Relaxed crystal structures

Rb2KAg3P2 (R-3m), relaxed in r2SCAN+rVV10:
{"group": "R-3m", "cell": {"a": 6.032, "c": 20.938}, "sites": [["Rb", "6c", 0, 0, 0.4073], ["K", "3a", 0, 0, 0], ["Ag", "9d", 0.5, 0, 0.5], ["P", "6c", 0, 0, 0.249]]}

K2Cu3S2Cl (R-3m), relaxed in r2SCAN+rVV10:
{"group": "R-3m", "cell": {"a": 5.036, "c": 26.555}, "sites": [["K", "6c", 0, 0, 0.3869], ["Cl", "3a", 0, 0, 0], ["Cu", "9d", 0.5, 0, 0.5], ["S", "6c", 0, 0, 0.2271]]}

K2Cu3S2I (R-3m), relaxed in r2SCAN+rVV10:
{"group": "R-3m", "cell": {"a": 5.105, "c": 29.405}, "sites": [["K", "6c", 0, 0, 0.3989], ["I", "3a", 0, 0, 0], ["Cu", "9d", 0.5, 0, 0.5], ["S", "6c", 0, 0, 0.2206]]}

K2Cu3O2Cl (R-3m), relaxed in r2SCAN+rVV10:
{"group": "R-3m", "cell": {"a": 5.16, "c": 18.752}, "sites": [["K", "6c", 0, 0, 0.38], ["Cl", "3a", 0, 0, 0], ["Cu", "9d", 0.5, 0, 0.5], ["O", "6c", 0, 0, 0.2245]]}

K2Au3S2I (R-3m), relaxed in r2SCAN:
{"group": "R-3m", "cell": {"a": 5.966, "c": 23.704}, "sites": [["K", "6c", 0, 0, 0.3942], ["I", "3a", 0, 0, 0], ["Au", "9d", 0.5, 0, 0.5], ["S", "6c", 0, 0, 0.2337]]}

K2Ag3S2I (R-3m), relaxed in r2SCAN:
{"group": "R-3m", "cell": {"a": 5.693, "c": 27.242}, "sites": [["K", "6c", 0, 0, 0.3926], ["I", "3a", 0, 0, 0], ["Ag", "9d", 0.5, 0, 0.5], ["S", "6c", 0, 0, 0.2306]]}

Rb2KCu3P2 (R-3m), relaxed in r2SCAN+rVV10:
{"group": "R-3m", "cell": {"a": 5.836, "c": 19.964}, "sites": [["Rb", "6c", 0, 0, 0.4085], ["K", "3a", 0, 0, 0], ["Cu", "9d", 0.5, 0, 0.5], ["P", "6c", 0, 0, 0.2397]]}

K2Cu3O2I (R-3m), relaxed in r2SCAN:
{"group": "R-3m", "cell": {"a": 5.042, "c": 27.063}, "sites": [["K", "6c", 0, 0, 0.4074], ["I", "3a", 0, 0, 0], ["Cu", "9d", 0.5, 0, 0.5], ["O", "6c", 0, 0, 0.2079]]}

K2Cu3S2Br (R-3m), relaxed in r2SCAN+rVV10:
{"group": "R-3m", "cell": {"a": 5.057, "c": 27.875}, "sites": [["K", "6c", 0, 0, 0.3922], ["Br", "3a", 0, 0, 0], ["Cu", "9d", 0.5, 0, 0.5], ["S", "6c", 0, 0, 0.224]]}

K2Cu3Se2Br (R-3m), relaxed in r2SCAN+rVV10:
{"group": "R-3m", "cell": {"a": 5.065, "c": 29.558}, "sites": [["K", "6c", 0, 0, 0.3894], ["Br", "3a", 0, 0, 0], ["Cu", "9d", 0.5, 0, 0.5], ["Se", "6c", 0, 0, 0.2265]]}

K2Cu3S2F (R-3m), relaxed in r2SCAN+rVV10:
{"group": "R-3m", "cell": {"a": 4.917, "c": 24.594}, "sites": [["K", "6c", 0, 0, 0.3742], ["F", "3a", 0, 0, 0], ["Cu", "9d", 0.5, 0, 0.5], ["S", "6c", 0, 0, 0.2332]]}
